Relaxed structures: Ag3VSe4

In Ag3VSe4, every Ag atom was replaced by Li, Na or Cu. Each began in the structure of Ag3VSe4, and the atoms and the lattice relaxed within its symmetry.

Cu3VSe4 (Imm2), relaxed in PBEsol (VASP):
{"group": "Imm2", "cell": {"a": 7.521, "b": 7.796, "c": 10.88}, "sites": [["Cu", "2b", 0, 0.5, 0.5076], ["Cu", "2b", 0, 0.5, 0.7437], ["Cu", "8e", 0.2492, 0.238, 0.245], ["Se", "4c", 0.2246, 0, 0.1135], ["Se", "4c", 0.2438, 0, 0.6252], ["Se", "4d", 0, 0.2476, 0.8865], ["Se", "4d", 0, 0.2532, 0.3773], ["V", "2b", 0, 0.5, 0.2559], ["V", "2b", 0, 0.5, 0.9977]]}

Na3VSe4 (Imm2), held on the lattice of Ag3VSe4, spin-polarized, relaxed in PBEsol (VASP):
{"group": "Imm2", "cell": {"a": 7.579, "b": 8.745, "c": 11.733}, "sites": [["Na", "2b", 0, 0.5, 0.522], ["Na", "2b", 0, 0.5, 0.7608], ["Na", "8e", 0.2337, 0.2662, 0.7309], ["Se", "4c", 0.1608, 0, 0.0962], ["Se", "4c", 0.2498, 0, 0.6258], ["Se", "4d", 0, 0.275, 0.9193], ["Se", "4d", 0, 0.2886, 0.3674], ["V", "2b", 0, 0.5, 0.0119], ["V", "2b", 0, 0.5, 0.2543]]}
